Relaxed structures: Ba5Pd2Au

One point defect at a time was put into Ba5Pd2Au: Pd vacancy; Au vacancy. The perfect cell has 32 atoms. Its lattice was held, and the atoms relaxed.

Ba5Pd2Au (Fmmm), relaxed in r2SCAN (VASP):
{"group": "Fmmm", "cell": {"a": 12.005, "b": 12.005, "c": 16.051}, "sites": [["Au", "8f", 0.25, 0.25, 0.25], ["Ba", "8e", 0.25, 0.25, 0], ["Ba", "16m", 0, 0.1737, 0.1379], ["Ba", "16n", 0.1737, 0, 0.3621], ["Pd", "8g", 0.1186, 0, 0], ["Pd", "8h", 0, 0.1187, 0.5]]}

Ba5Pd2Au (started in Fmmm), relaxed in PBEsol (VASP) (doubtful: it relaxed to a cell whose proportions differ from the given one's by over 8%):
{"group": "I4/mcm", "cell": {"a": 8.321, "c": 15.608}, "sites": [["Au", "4a", 0, 0, 0.25], ["Ba", "4c", 0, 0, 0], ["Ba", "16l", 0.1732, 0.3268, 0.3615], ["Pd", "8h", 0.12, 0.38, 0]]}

A neutral Pd vacancy in Ba5Pd2Au (Fmmm), 32-atom cell, relaxed in r2SCAN (VASP) (doubtful: the result may have an error that comes from the set-up or the analysis):
{"group": "Cmm2", "cell": {"a": 12.005, "b": 16.051, "c": 12.005}, "sites": [["Au", "4c", 0.25, 0.25, 0.0014], ["Au", "4c", 0.25, 0.25, 0.4968], ["Ba", "4d", 0.2432, 0, 0.9969], ["Ba", "4d", 0.2488, 0, 0.5018], ["Ba", "4e", 0, 0.1378, 0.4215], ["Ba", "4e", 0, 0.1403, 0.0777], ["Ba", "4e", 0, 0.3588, 0.9176], ["Ba", "4e", 0, 0.3612, 0.5765], ["Ba", "8f", 0.1729, 0.1387, 0.7488], ["Ba", "8f", 0.1739, 0.3625, 0.2532], ["Pd", "2a", 0, 0, 0.6308], ["Pd", "2a", 0, 0, 0.868], ["Pd", "2b", 0, 0.5, 0.3791], ["Pd", "4d", 0.1184, 0.5, 0.7535], ["Pd", "4d", 0.1202, 0, 0.2482]]}

A neutral Pd vacancy in Ba5Pd2Au (Fmmm), 32-atom cell, relaxed in PBEsol (VASP) (doubtful: it relaxed to a cell whose proportions differ from the given one's by over 8%):
{"group": "Cmm2", "cell": {"a": 11.768, "b": 15.608, "c": 11.768}, "sites": [["Au", "4c", 0.25, 0.25, 0.0016], ["Au", "4c", 0.25, 0.25, 0.4962], ["Ba", "4d", 0.2437, 0, 0.9971], ["Ba", "4d", 0.2488, 0, 0.5017], ["Ba", "4e", 0, 0.1385, 0.4213], ["Ba", "4e", 0, 0.1406, 0.0782], ["Ba", "4e", 0, 0.3587, 0.9179], ["Ba", "4e", 0, 0.3606, 0.5767], ["Ba", "8f", 0.1726, 0.1394, 0.7491], ["Ba", "8f", 0.1734, 0.3618, 0.2528], ["Pd", "2a", 0, 0, 0.6297], ["Pd", "2a", 0, 0, 0.8696], ["Pd", "2b", 0, 0.5, 0.3778], ["Pd", "4d", 0.1197, 0.5, 0.7533], ["Pd", "4d", 0.1215, 0, 0.2485]]}

A neutral Au vacancy in Ba5Pd2Au (Fmmm), 32-atom cell, relaxed in r2SCAN (VASP):
{"group": "C222", "cell": {"a": 12.005, "b": 16.051, "c": 12.005}, "sites": [["Au", "2a", 0, 0, 0], ["Au", "2c", 0, 0.5, 0.5], ["Au", "2d", 0, 0, 0.5], ["Ba", "4g", 0, 0.2574, 0], ["Ba", "4h", 0, 0.2369, 0.5], ["Ba", "8l", 0.0776, 0.3847, 0.7375], ["Ba", "8l", 0.0793, 0.1109, 0.7546], ["Ba", "8l", 0.2388, 0.1138, 0.0783], ["Ba", "8l", 0.2438, 0.3878, 0.4214], ["Pd", "4k", 0.25, 0.25, 0.629], ["Pd", "4k", 0.25, 0.25, 0.8694], ["Pd", "8l", 0.1299, 0.2498, 0.2488]]}

A neutral Au vacancy in Ba5Pd2Au (Fmmm), 32-atom cell, relaxed in PBEsol (VASP) (doubtful: it relaxed to a cell whose proportions differ from the given one's by over 8%):
{"group": "C222", "cell": {"a": 11.768, "b": 15.608, "c": 11.768}, "sites": [["Au", "2a", 0, 0, 0], ["Au", "2c", 0, 0.5, 0.5], ["Au", "2d", 0, 0, 0.5], ["Ba", "4g", 0, 0.252, 0], ["Ba", "4h", 0, 0.2403, 0.5], ["Ba", "8l", 0.078, 0.3855, 0.741], ["Ba", "8l", 0.079, 0.1101, 0.7526], ["Ba", "8l", 0.2429, 0.1131, 0.0789], ["Ba", "8l", 0.2455, 0.3886, 0.4219], ["Pd", "4k", 0.25, 0.25, 0.6285], ["Pd", "4k", 0.25, 0.25, 0.8712], ["Pd", "8l", 0.1288, 0.2498, 0.249]]}
